Relaxed point defects in TlPO4 (Pnma)

Each is one defect in a periodic cell, named by the atoms that it adds and removes. Nearby atoms may have rearranged, and its site needn't be the most stable one. Unless it was free, the lattice is the bulk crystal's, which may come from another functional.

One interstitial Tl atom (O64P16Tl17, charge +1), loosely relaxed in r2SCAN+rVV10:
97
Lattice="9.1102 -7.1932 0 -9.1102 -7.1932 0 0 -7.1932 -9.64" pbc="T T T"
P -2.929 -12.59 -9.549
Tl -0.058 -7.234 -9.539
Tl -0.11 -17.96 -9.444
O -1.433 -19.82 -9.307
O -1.398 -12.608 -9.294
O -3.442 -18.44 -9.077
O 5.549 -13.867 -9.11
O -3.512 -13.905 -9.034
O -3.486 -11.289 -8.98
O -1.269 -16.105 -8.642
O -1.263 -9.023 -8.645
O 3.518 -16.19 -8.308
O 3.479 -9.001 -8.298
O -7.844 -13.921 -7.956
O 1.171 -13.886 -8.016
O 1.226 -11.265 -8.019
O 1.286 -18.493 -7.945
P 1.595 -12.587 -7.374
O 3.171 -12.605 -7.368
Tl 4.63 -14.442 -7.316
P -7.418 -12.618 -7.293
O -5.859 -12.617 -7.335
Tl 4.599 -10.763 -7.342
Tl -4.523 -14.411 -7.205
Tl -4.541 -10.806 -7.174
P -1.596 -16.146 -7.126
P -1.597 -9.034 -7.13
O -3.143 -16.175 -6.906
O -3.146 -9.032 -6.916
O -1.062 -17.497 -6.621
O -1.087 -7.709 -6.56
O -1.051 -14.889 -6.474
O -1.055 -10.32 -6.53
O -3.264 -12.626 -6.275
O 5.768 -12.612 -6.207
O 1.044 -12.584 -5.912
O 1.146 -5.427 -5.845
O 3.333 -15 -5.715
O 3.387 -10.222 -5.679
O -5.869 -10.376 -5.553
O 3.296 -7.642 -5.55
Tl -9.06 -10.808 -4.867
P -6.201 -9.036 -4.906
O 1.384 -9.049 -4.886
P 2.941 -8.974 -4.909
O 1.355 -16.151 -4.842
P -2.951 -12.608 -4.76
Tl 0.048 -7.219 -4.824
Tl 3.241 -12.642 -4.722
P 6.261 -12.604 -4.724
Tl -0.042 -10.809 -4.692
Tl -0.107 -14.414 -4.601
O -1.306 -5.409 -4.612
O -1.404 -12.588 -4.48
O -3.46 -13.918 -4.165
O -3.502 -11.293 -4.217
O 5.771 -11.296 -4.089
O -3.339 -6.718 -4.078
O -1.273 -16.229 -3.846
O -1.213 -9.036 -3.821
O 3.542 -9.043 -3.49
O -5.56 -8.948 -3.507
O 1.234 -4.104 -3.169
O 1.313 -13.861 -3.07
O 1.323 -11.315 -3.077
O 1.225 -6.727 -3.131
P 1.646 -5.406 -2.493
O 3.207 -5.408 -2.513
Tl -4.587 -10.784 -2.446
Tl 4.553 -7.205 -2.392
P 1.624 -12.584 -2.261
Tl 4.641 -10.8 -2.306
P -1.6 -9.017 -2.321
P 7.494 -9.029 -2.331
Tl -4.399 -7.193 -2.246
O -3.146 -9.058 -2.121
O 5.957 -8.975 -2.082
O 3.164 -12.599 -2.022
O -1.161 -7.66 -1.767
O 8.092 -7.743 -1.761
O -1.134 -3.164 -1.759
O -1.019 -10.272 -1.686
O -3.251 -12.566 -1.523
O -3.23 -5.376 -1.439
O 1.09 -5.389 -1.049
O 0.877 -12.579 -0.934
O 3.281 -10.273 -0.782
O -5.824 -7.754 -0.801
O 3.241 -7.678 -0.78
O -5.807 -10.351 -0.742
P -6.225 -9.037 -0.09
P 2.879 -8.988 -0.08
Tl 0.006 -7.187 -0.068
O 1.331 -1.824 -0.079
O 1.325 -9.009 -0.015
P 6.168 -5.385 -0.016
Tl -0.036 -3.62 -0.008

One interstitial Tl atom (O64P16Tl17, charge +2, atomic moments summing to 0.9 μB), loosely relaxed in r2SCAN+rVV10:
97
Lattice="9.1102 -7.1932 0 -9.1102 -7.1932 0 0 -7.1932 -9.64" pbc="T T T"
Tl -0.031 -7.223 -9.553
Tl -0.09 -17.97 -9.459
P -2.907 -12.591 -9.519
O -1.4 -19.822 -9.391
O -1.379 -12.603 -9.262
O -3.403 -18.446 -9.086
O 5.586 -13.872 -9.122
O -3.498 -13.908 -9.019
O -3.483 -11.29 -8.972
O -1.252 -9.005 -8.653
O -1.271 -16.124 -8.647
O 3.512 -16.197 -8.295
O 3.473 -8.989 -8.285
O -7.829 -13.92 -7.953
O 1.177 -13.879 -7.994
O 1.239 -11.26 -8.006
O 1.298 -18.492 -7.949
P 1.621 -12.58 -7.376
O 3.198 -12.606 -7.355
Tl 4.6 -10.747 -7.372
Tl 4.627 -14.459 -7.336
P -7.422 -12.614 -7.285
O -5.862 -12.615 -7.273
Tl -4.521 -14.414 -7.184
Tl -4.525 -10.805 -7.153
P -1.599 -16.158 -7.132
P -1.591 -9.02 -7.14
O -3.148 -16.188 -6.908
O -3.143 -9.017 -6.923
O -1.063 -17.503 -6.618
O -1.084 -7.699 -6.56
O -1.06 -14.889 -6.492
O -1.053 -10.313 -6.546
O -3.255 -12.628 -6.293
O 5.714 -12.627 -6.199
O 1.129 -12.565 -5.88
O 1.108 -5.419 -5.847
O 3.324 -14.877 -5.625
O -5.86 -10.271 -5.579
O 3.372 -10.322 -5.621
O 3.31 -7.732 -5.554
Tl -9.073 -10.811 -4.864
O 1.374 -9.073 -4.875
P -6.216 -8.972 -4.868
P 2.928 -9.033 -4.873
O 1.339 -16.123 -4.837
P -2.959 -12.611 -4.774
Tl 3.206 -12.615 -4.776
Tl 0.04 -7.214 -4.828
P 6.2 -12.62 -4.713
Tl -0.098 -10.783 -4.68
Tl -0.165 -14.442 -4.592
O -1.378 -5.405 -4.559
O -1.408 -12.59 -4.494
O -3.469 -13.922 -4.183
O -3.516 -11.297 -4.238
O 5.615 -11.338 -4.097
O -3.461 -6.721 -4.087
O 7.799 -9.068 -3.849
O -1.242 -9.009 -3.822
O 3.536 -9.076 -3.461
O -5.579 -8.932 -3.471
O 1.336 -13.855 -3.156
O 1.206 -4.103 -3.163
O 1.337 -11.313 -3.15
O 1.199 -6.732 -3.126
Tl -4.607 -10.79 -2.465
P 1.623 -5.408 -2.493
O 3.184 -5.409 -2.527
Tl 4.529 -7.201 -2.415
P 1.651 -12.583 -2.346
O 3.232 -12.596 -2.29
P -1.588 -9.023 -2.31
P 7.507 -9.025 -2.322
Tl 4.717 -10.76 -2.198
Tl -4.333 -7.229 -2.161
O -3.132 -9.103 -2.09
O 5.977 -8.93 -2.043
O -0.954 -14.94 -1.799
O -0.961 -10.277 -1.722
O -1.174 -7.665 -1.743
O -1.146 -3.164 -1.742
O -3.269 -12.569 -1.547
O -3.206 -5.38 -1.415
O 1.009 -12.589 -0.974
O 1.086 -5.395 -1.042
O -5.837 -7.707 -0.771
O 3.257 -7.703 -0.774
O -5.784 -10.322 -0.733
O 3.253 -10.317 -0.748
P -6.222 -9.015 -0.084
P 2.875 -9.003 -0.07
O 1.335 -1.818 -0.085
O 1.323 -9.012 -0.01
Tl 0.004 -7.195 -0.044
P 6.182 -5.389 -0.044
Tl -0.027 -3.613 -0.001

O in place of one Tl atom (O65P16Tl15, charge +1, atomic moments summing to 1.8 μB), loosely relaxed in r2SCAN+rVV10:
96
Lattice="9.1102 -7.1932 0 -9.1102 -7.1932 0 0 -7.1932 -9.64" pbc="T T T"
P -2.987 -12.665 -9.573
P 6.123 -12.572 -9.63
Tl -0.201 -10.802 -9.525
O 1.331 -8.554 -9.469
O -1.436 -12.67 -9.399
O -1.523 -19.644 -9.255
O 5.318 -11.299 -9.226
O -8.179 -14.434 -9.118
O 5.562 -13.887 -9.063
O -3.465 -11.335 -8.983
O -3.484 -13.95 -8.929
O -1.221 -16.246 -8.672
O -1.345 -9.104 -8.697
O 3.454 -16.218 -8.299
O -5.515 -16.056 -8.275
O 1.129 -18.736 -8.011
O 1.168 -13.855 -7.987
O 1.255 -11.228 -8.044
O 1.283 -7.056 -7.761
O -5.879 -12.703 -7.42
O 3.188 -12.583 -7.376
P 1.638 -12.549 -7.364
Tl 4.579 -14.376 -7.259
Tl 4.556 -10.788 -7.287
P -1.547 -16.229 -7.168
P -7.389 -12.658 -7.238
Tl -4.529 -10.775 -7.247
P -1.625 -9.031 -7.192
Tl -4.306 -14.387 -7.009
O -3.091 -16.293 -6.92
O -3.163 -8.967 -6.905
O -1.122 -14.877 -6.586
O -1.135 -10.363 -6.593
O -1.002 -7.769 -6.6
O -0.936 -17.483 -6.549
O 5.805 -12.514 -6.314
O -3.317 -12.516 -6.211
O 1.092 -12.519 -5.91
O 1.193 -5.571 -5.829
O 3.343 -14.898 -5.599
O -5.826 -10.33 -5.623
O 3.342 -10.302 -5.59
O 3.315 -7.702 -5.598
O 1.36 -16.175 -4.921
Tl 0.073 -14.315 -4.921
P -6.188 -9.014 -4.932
O 1.36 -8.994 -4.895
P 2.92 -9.006 -4.909
P 6.206 -12.552 -4.82
Tl -0.072 -10.775 -4.816
P -2.962 -12.554 -4.686
Tl -0.055 -7.237 -4.718
Tl -0.005 -3.586 -4.725
O -1.348 -5.396 -4.639
O -1.417 -12.591 -4.507
O -3.419 -6.677 -4.253
O -3.525 -13.887 -4.18
O 5.753 -11.251 -4.155
O -3.505 -11.273 -4.078
O -1.334 -8.962 -3.893
O -1.19 -16.083 -3.787
O -5.615 -9.023 -3.494
O 3.514 -9.003 -3.476
O 1.188 -11.244 -3.196
O 1.301 -4.062 -3.163
O 1.04 -13.848 -3.082
O 1.271 -6.665 -3.127
O 3.181 -12.613 -2.805
P 1.638 -12.547 -2.527
Tl -4.582 -7.194 -2.544
Tl 4.551 -10.825 -2.444
P -1.675 -8.999 -2.374
Tl 4.552 -7.198 -2.361
P 1.632 -5.363 -2.426
P 7.501 -9.015 -2.316
O 3.193 -5.354 -2.32
Tl -4.554 -10.797 -2.223
O -3.221 -8.977 -2.124
O 5.977 -8.992 -2.073
O -1.164 -10.317 -1.833
O -1.119 -7.706 -1.784
O -1.052 -3.144 -1.793
O 8.073 -7.723 -1.638
O -3.248 -12.642 -1.531
O -3.4 -5.464 -1.427
O 1.323 -12.425 -1.046
O 0.976 -5.345 -1.033
O 3.365 -10.344 -0.761
O -6.11 -10.026 -0.803
O 3.226 -7.74 -0.791
O -5.72 -7.471 -0.729
Tl -0.058 -10.938 -0.082
O 1.321 -9.113 -0.08
P 2.884 -9.057 -0.1
P -6.101 -8.74 -0.026
Tl 0 -7.251 -0.023

O in place of one Tl atom (O65P16Tl15, charge -1), loosely relaxed in r2SCAN+rVV10:
96
Lattice="9.1102 -7.1932 0 -9.1102 -7.1932 0 0 -7.1932 -9.64" pbc="T T T"
Tl 0.034 -14.387 -9.603
Tl 0.016 -10.628 -9.579
P -2.847 -12.554 -9.549
O -1.292 -12.511 -9.506
O 5.647 -14.043 -8.909
O -3.26 -13.868 -8.888
O 6.066 -11.491 -8.902
O -3.348 -11.277 -8.901
O -0.986 -16.229 -8.566
O -1.264 -9.19 -8.508
O 3.327 -16.104 -8.229
O 3.262 -8.923 -8.158
O 0.957 -18.557 -7.892
O 1.23 -11.249 -7.916
O 1.097 -13.86 -7.818
O -6.007 -12.574 -7.557
O 3.232 -12.618 -7.492
Tl 4.549 -10.777 -7.479
O -3.203 -16.199 -7.27
Tl -4.577 -14.358 -7.279
P 1.678 -12.55 -7.28
Tl -4.705 -10.786 -7.322
O 1.003 -6.74 -7.347
P -1.636 -16.193 -7.174
P -7.532 -12.552 -7.152
P -1.729 -9.132 -7.074
Tl 4.661 -14.383 -7.036
O -3.304 -9.109 -6.975
O -1.289 -14.876 -6.478
O -1.286 -17.472 -6.419
O -1.279 -10.415 -6.368
O -1.396 -7.824 -6.367
O -3.516 -12.571 -6.186
O 5.693 -12.523 -6.201
O 1.293 -12.513 -5.781
O -7.688 -12.228 -5.64
O 3.57 -10.309 -5.596
O -5.633 -10.216 -5.455
O 3.504 -7.702 -5.453
O 3.368 -14.812 -5.402
O 1.446 -9.05 -5.166
Tl 0.207 -7.129 -5.163
O 1.36 -16.159 -5.014
P 2.984 -9.062 -4.968
Tl 0.086 -14.302 -4.934
P -2.935 -12.593 -4.753
Tl 9.047 -10.72 -4.759
P -6.2 -8.96 -4.831
O -1.375 -12.605 -4.718
P 6.245 -12.556 -4.75
Tl -0.033 -10.748 -4.719
O -1.313 -5.421 -4.738
O -3.344 -13.903 -4.078
O 5.878 -11.242 -4.05
O -3.372 -6.655 -4.115
O -3.34 -11.305 -4.04
O -1.175 -16.032 -3.772
O -1.013 -8.97 -3.699
O 3.341 -9.102 -3.446
O -5.814 -8.981 -3.329
O 1.191 -13.798 -3.163
O 1.012 -6.677 -3.192
O 1.182 -11.206 -3.059
O 0.899 -4.07 -2.942
O 3.04 -5.312 -2.804
O 3.257 -12.538 -2.715
Tl 4.277 -7.183 -2.652
P 1.704 -12.538 -2.485
P 1.498 -5.402 -2.503
Tl -4.628 -10.771 -2.44
Tl 4.656 -10.78 -2.369
Tl -4.525 -7.163 -2.395
O -3.189 -8.994 -2.34
P -1.628 -9 -2.295
P 7.414 -8.872 -2.339
O 5.885 -8.795 -2.185
O -1.013 -14.668 -1.857
O -1.273 -10.338 -1.609
O -1.255 -7.719 -1.557
O -1.258 -2.916 -1.61
O 5.379 -5.504 -1.377
O -3.362 -5.383 -1.376
O 1.378 -12.523 -0.993
O 1.239 -5.502 -0.991
O 3.421 -7.666 -0.754
O 3.494 -10.265 -0.651
O -5.591 -7.673 -0.63
O -5.351 -10.252 -0.485
O 8.026 -7.175 -0.416
O 1.498 -1.916 -0.402
O -1.438 -12.971 -0.305
O 1.404 -9.001 -0.277
Tl 0.15 -10.905 -0.148
P -6.146 -8.981 -0.056
P 2.949 -8.948 -0.089
P 6.05 -5.61 -0.015

O in place of one Tl atom (O65P16Tl15, charge -3), loosely relaxed in r2SCAN+rVV10:
96
Lattice="9.1102 -7.1932 0 -9.1102 -7.1932 0 0 -7.1932 -9.64" pbc="T T T"
O 8.203 -13.919 -9.617
P -2.869 -12.57 -9.57
P 6.101 -12.613 -9.557
Tl 0.012 -10.575 -9.625
O -1.321 -12.478 -9.496
O -1.417 -19.824 -9.261
O -3.34 -18.443 -8.974
O -3.242 -13.898 -8.921
O 5.505 -13.837 -8.926
O -3.444 -11.314 -8.945
O -1.115 -16.1 -8.634
O -1.378 -9.209 -8.595
O 3.292 -16.137 -8.192
O 3.353 -9.001 -8.186
O 1.102 -18.592 -7.878
O 1.155 -13.876 -7.92
O 1.126 -11.268 -7.887
O -5.918 -12.616 -7.498
O 3.154 -12.57 -7.356
O 1.114 -6.817 -7.354
Tl -4.563 -14.408 -7.304
P 1.586 -12.574 -7.254
Tl -4.664 -10.797 -7.252
Tl 4.576 -10.79 -7.255
P -1.583 -16.175 -7.164
P -7.461 -12.622 -7.152
O -3.151 -16.163 -7.071
Tl 4.505 -14.401 -7.117
P -1.751 -9.098 -7.138
O -3.327 -9.054 -6.982
O -1.158 -17.537 -6.638
O -1.345 -7.795 -6.472
O -1.092 -14.929 -6.43
O -1.314 -10.376 -6.412
O -3.444 -12.583 -6.25
O 5.718 -12.635 -6.249
O 1.11 -12.6 -5.791
O -7.666 -12.325 -5.63
O -5.773 -10.19 -5.492
O 3.497 -7.699 -5.48
O 3.299 -14.794 -5.408
O 3.556 -10.303 -5.439
O 1.462 -9.033 -5.084
Tl 0.211 -7.174 -5.148
O 1.287 -16.131 -4.879
P 3 -9.002 -4.871
Tl -0.004 -3.629 -4.86
P 6.237 -12.679 -4.785
P -2.982 -12.574 -4.777
Tl 0.012 -10.791 -4.821
P -6.27 -8.928 -4.808
O -1.319 -5.493 -4.76
O -1.438 -12.559 -4.644
Tl -0.188 -14.416 -4.515
O -3.484 -11.277 -4.152
O -3.344 -6.802 -4.173
O -3.442 -13.88 -4.144
O 5.766 -11.417 -4.097
O 7.618 -9.396 -4.073
O -1.036 -8.973 -3.803
O 3.368 -8.984 -3.369
O -5.778 -8.961 -3.339
O 1.094 -6.668 -3.19
O 1.322 -13.764 -3.14
O 1.227 -11.179 -3.129
O 1.133 -4.063 -3.051
O 3.304 -12.489 -2.691
P 7.449 -9.023 -2.581
O 3.165 -5.398 -2.641
O -1.088 -14.826 -2.456
P 1.738 -12.471 -2.473
P 1.595 -5.403 -2.5
Tl -4.582 -10.77 -2.419
Tl 4.646 -10.773 -2.373
O -3.166 -8.989 -2.351
P -1.599 -8.986 -2.374
Tl -4.54 -7.164 -2.426
Tl 4.537 -7.181 -2.411
O 5.911 -8.96 -2.213
O -1.139 -2.993 -1.754
O -1.204 -10.299 -1.697
O -1.203 -7.686 -1.684
O -3.331 -12.621 -1.42
O -3.345 -5.41 -1.407
O 1.426 -12.388 -0.993
O 1.194 -5.444 -1.009
O 3.367 -7.644 -0.68
O -5.56 -10.294 -0.618
O 3.478 -10.233 -0.644
O -5.553 -7.698 -0.62
O 1.445 -1.787 -0.276
O 1.366 -9 -0.23
Tl 0.081 -10.89 -0.06
P -6.167 -8.986 -0.061
P 2.908 -8.954 -0.056
Tl -0.006 -7.152 -0.004

O in place of one Tl atom (O65P16Tl15, charge -2, atomic moments summing to 0.9 μB), loosely relaxed in r2SCAN+rVV10:
96
Lattice="9.1102 -7.1932 0 -9.1102 -7.1932 0 0 -7.1932 -9.64" pbc="T T T"
O -1.336 -19.935 -9.599
Tl -0.023 -14.327 -9.621
O 8.312 -13.98 -9.595
P 6.089 -12.703 -9.588
Tl 0.011 -10.575 -9.625
P -2.87 -12.559 -9.545
O -1.321 -12.473 -9.466
O 5.674 -13.955 -8.88
O -3.255 -13.883 -8.892
O 5.914 -11.369 -8.906
O -3.435 -11.294 -8.928
O -1.05 -16.146 -8.612
O -1.345 -9.205 -8.556
O 3.296 -16.087 -8.188
O 3.313 -8.95 -8.164
O 1.07 -18.556 -7.898
O 1.161 -13.861 -7.917
O 1.153 -11.251 -7.908
O -5.954 -12.61 -7.527
O 3.185 -12.57 -7.42
O 1.04 -6.776 -7.437
Tl -4.545 -14.387 -7.267
P 1.611 -12.556 -7.27
Tl -4.712 -10.78 -7.274
Tl 4.551 -10.771 -7.334
P -1.584 -16.19 -7.162
P -7.498 -12.607 -7.193
O -3.163 -16.182 -7.142
Tl 4.543 -14.388 -7.087
P -1.763 -9.129 -7.109
O -3.337 -9.078 -6.975
O -1.199 -17.548 -6.59
O -1.127 -14.938 -6.425
O -1.338 -10.415 -6.392
O -1.369 -7.827 -6.427
O -3.476 -12.566 -6.234
O 5.705 -12.603 -6.238
O 1.176 -12.569 -5.798
O -7.704 -12.338 -5.665
O 3.548 -10.295 -5.501
O -5.775 -10.207 -5.485
O 3.486 -7.688 -5.46
O 3.333 -14.804 -5.382
O 1.437 -9.035 -5.158
Tl 0.191 -7.163 -5.155
O 1.291 -16.12 -4.897
P 2.972 -9.019 -4.91
P -2.973 -12.575 -4.775
P 6.231 -12.638 -4.775
Tl 0.023 -10.805 -4.84
Tl 9.084 -10.796 -4.85
P -6.269 -8.937 -4.809
O -1.42 -12.582 -4.677
O -1.324 -5.472 -4.748
Tl -0.225 -14.452 -4.478
O -3.352 -6.763 -4.156
O -3.405 -13.892 -4.138
O 5.786 -11.362 -4.091
O -3.448 -11.287 -4.112
O 7.691 -9.265 -4.005
O -1.018 -9.026 -3.757
O 3.303 -9.033 -3.397
O -5.797 -8.987 -3.327
O 1.066 -6.667 -3.206
O 1.311 -13.777 -3.133
O 1.195 -11.191 -3.115
O 1.063 -4.059 -3.044
O 3.304 -12.488 -2.704
O 3.123 -5.372 -2.695
P 1.742 -12.479 -2.481
P 7.415 -8.969 -2.497
Tl 4.406 -7.211 -2.545
P 1.554 -5.396 -2.515
Tl -4.603 -10.773 -2.422
Tl -4.539 -7.184 -2.438
O -1.141 -14.778 -2.288
Tl 4.679 -10.8 -2.334
O -3.165 -9.007 -2.338
P -1.599 -9.009 -2.341
O 5.858 -8.939 -2.239
O -1.198 -7.705 -1.658
O -1.213 -2.972 -1.697
O -1.228 -10.319 -1.617
O -3.48 -12.668 -1.397
O -3.345 -5.41 -1.385
O 1.434 -12.405 -0.993
O 1.185 -5.44 -1.021
O 3.461 -7.607 -0.668
O 3.477 -10.206 -0.63
O -5.544 -7.685 -0.628
O -5.438 -10.279 -0.533
O 1.489 -1.837 -0.352
O 1.403 -8.918 -0.271
Tl 0.188 -10.817 -0.115
P -6.139 -8.98 -0.056
P 2.943 -8.903 -0.058

O in place of one P atom (O65P15Tl16, charge +1), loosely relaxed in r2SCAN+rVV10:
96
Lattice="9.1102 -7.1932 0 -9.1102 -7.1932 0 0 -7.1932 -9.64" pbc="T T T"
Tl -0.062 -14.388 -9.587
P -2.904 -12.574 -9.572
P 6.206 -12.581 -9.534
O -1.34 -12.538 -9.502
Tl -0.021 -7.185 -9.475
O -1.334 -19.752 -9.309
O -3.3 -13.914 -8.963
O 5.714 -13.891 -8.924
O -3.373 -11.295 -8.902
O 5.709 -11.266 -8.949
O -1.348 -9.181 -8.818
O -1.169 -16.282 -8.65
O 3.356 -16.147 -8.248
O 3.441 -8.975 -8.214
O 1.195 -13.861 -7.961
O 1.245 -11.248 -8.025
O 1.286 -18.261 -7.753
O -5.912 -12.752 -7.83
O 3.216 -12.578 -7.387
Tl -4.873 -10.908 -7.382
P -1.79 -9.232 -7.356
P 1.659 -12.542 -7.339
O -7.716 -12.328 -7.266
P -1.602 -16.206 -7.155
Tl 4.556 -14.411 -7.19
Tl -4.517 -14.345 -7.207
Tl 4.568 -10.774 -7.227
O -0.021 -7.435 -7.155
O -3.286 -9.167 -7.064
O -3.154 -16.173 -7.003
O -1.425 -7.739 -6.818
O -1.087 -14.88 -6.613
O -1.082 -10.327 -6.613
O -1.107 -17.491 -6.483
O 5.757 -12.604 -6.234
O -3.431 -12.548 -6.205
O -7.803 -12.322 -5.95
O 1.149 -12.504 -5.87
O 3.319 -14.876 -5.528
O -5.666 -10.287 -5.481
O 3.475 -10.343 -5.455
O 3.312 -7.727 -5.541
O 1.349 -16.208 -4.936
Tl 0.124 -14.323 -4.925
O 1.391 -9.1 -4.916
P -6.198 -9.006 -4.863
P 2.963 -9.036 -4.854
Tl 0.208 -7.21 -4.892
P 6.28 -12.644 -4.782
O -1.247 -5.516 -4.762
P -2.947 -12.578 -4.741
Tl -0.101 -10.799 -4.72
O -1.378 -12.622 -4.649
Tl 8.866 -10.639 -4.548
O -3.455 -13.88 -4.125
O -3.327 -11.267 -4.059
O 5.969 -11.316 -4.083
O -3.354 -6.723 -4.135
O -1.279 -15.948 -3.855
O -1.173 -8.901 -3.905
O -5.707 -8.967 -3.392
O 3.479 -9.01 -3.391
O 1.302 -4.208 -3.336
O 1.344 -6.786 -3.152
O 1.148 -13.897 -3.069
O 1.134 -11.302 -3.014
O 3.184 -12.58 -2.541
P 1.707 -5.437 -2.527
O 3.262 -5.381 -2.501
P 1.629 -12.612 -2.419
Tl 4.603 -10.797 -2.449
Tl -4.539 -10.746 -2.391
P -1.603 -8.933 -2.401
Tl -4.537 -7.168 -2.398
P 7.519 -8.87 -2.332
Tl 4.634 -7.185 -2.334
O -3.153 -8.938 -2.234
O 5.987 -9.012 -2.095
O -0.909 -2.999 -1.931
O -1.123 -10.257 -1.82
O -1.084 -7.649 -1.763
O 7.966 -7.605 -1.635
O -3.276 -12.581 -1.388
O -3.378 -5.366 -1.416
O 1.11 -5.392 -1.109
O 1.175 -12.634 -0.907
O -5.805 -10.252 -0.72
O 3.411 -10.267 -0.715
O 3.335 -7.653 -0.725
O -5.7 -7.647 -0.679
O 1.347 -9.005 -0.183
Tl 0.027 -10.798 -0.081
P 2.911 -8.973 -0.095
Tl 0.069 -3.608 -0.101
P -6.168 -8.939 -0.033
O 1.365 -1.69 -0.046

O in place of one P atom (O65P15Tl16, charge -1), loosely relaxed in r2SCAN+rVV10:
96
Lattice="9.1102 -7.1932 0 -9.1102 -7.1932 0 0 -7.1932 -9.64" pbc="T T T"
Tl -0.012 -10.688 -9.63
P -2.898 -12.576 -9.546
P 6.197 -12.568 -9.512
O -1.329 -12.483 -9.504
O -1.341 -19.761 -9.392
Tl 0.065 -17.916 -9.209
O -3.203 -13.935 -8.959
O 5.753 -13.871 -8.869
O -3.401 -11.32 -8.865
O 5.756 -11.253 -8.865
O -1.214 -16.02 -8.639
O -1.145 -8.892 -8.615
O 3.251 -15.974 -8.206
O 3.307 -8.979 -8.205
O 1.153 -13.855 -8.035
O -5.87 -12.789 -8.005
O 1.198 -11.261 -7.956
O 1.007 -7.32 -7.7
O 1.278 -18.145 -7.517
O 3.206 -12.613 -7.455
Tl -5.146 -10.858 -7.54
P 1.654 -12.591 -7.349
P -1.72 -16.061 -7.177
Tl -4.563 -14.267 -7.242
Tl 4.516 -10.749 -7.199
O -3.287 -9.105 -7.19
P -1.742 -9.037 -7.174
O -3.28 -16.057 -7.073
Tl 4.643 -14.393 -7.143
O 1.789 -6.694 -6.866
O -1.36 -17.433 -6.602
O -1.195 -10.339 -6.596
O -1.185 -14.823 -6.48
O -1.373 -7.769 -6.382
O 5.662 -12.544 -6.15
O -3.542 -12.535 -6.127
O 1.177 -5.954 -5.992
O 1.193 -12.641 -5.871
Tl 0.399 -18.033 -5.504
O 3.343 -10.358 -5.457
O -5.648 -10.22 -5.506
O 3.604 -14.811 -5.329
O 3.571 -7.785 -5.331
O 1.453 -16.045 -5.042
Tl 0.11 -10.844 -4.961
O 1.349 -8.964 -5.012
P 2.898 -9.04 -4.808
P -6.115 -8.935 -4.835
O -1.254 -5.283 -4.824
Tl -0.113 -14.413 -4.662
P -2.931 -12.523 -4.729
O -1.359 -12.531 -4.729
P 6.299 -12.497 -4.74
Tl -0.394 -7.348 -4.52
O -3.255 -13.842 -4.004
O -3.339 -11.244 -4.006
O 5.797 -11.249 -4.045
O -3.103 -6.648 -4.019
O -1.193 -16.21 -3.886
O -1.196 -9.272 -3.708
O 1.089 -4.123 -3.511
O 3.264 -9.114 -3.295
O -5.717 -9.008 -3.333
O 1.202 -6.704 -3.272
O 1.099 -11.334 -3.088
O 1.19 -13.919 -3.025
P 1.572 -5.325 -2.705
O 3.139 -5.333 -2.738
O 3.196 -12.57 -2.553
Tl 4.448 -7.207 -2.556
Tl -4.486 -7.193 -2.453
P 1.637 -12.585 -2.423
P 7.446 -8.984 -2.426
Tl -4.541 -10.814 -2.318
Tl 4.586 -10.804 -2.309
O 5.885 -8.983 -2.286
P -1.582 -9.123 -2.201
O -3.128 -9.051 -2.047
O -1.07 -7.71 -1.849
O 7.894 -7.647 -1.823
O -1.187 -3.051 -1.712
O -1.039 -10.294 -1.418
O -3.393 -5.385 -1.388
O -3.398 -12.574 -1.334
O 1.051 -5.234 -1.258
O 1.212 -12.58 -0.92
O -5.585 -7.721 -0.695
O 3.43 -7.562 -0.729
O 3.451 -10.175 -0.564
O 3.355 -3.133 -0.638
O 1.36 -8.878 -0.292
O 1.381 -1.706 -0.288
Tl -0.023 -14.318 -0.139
P -6.172 -8.973 -0.061
P 2.892 -8.833 -0.082
Tl -0.039 -7.096 -0.084
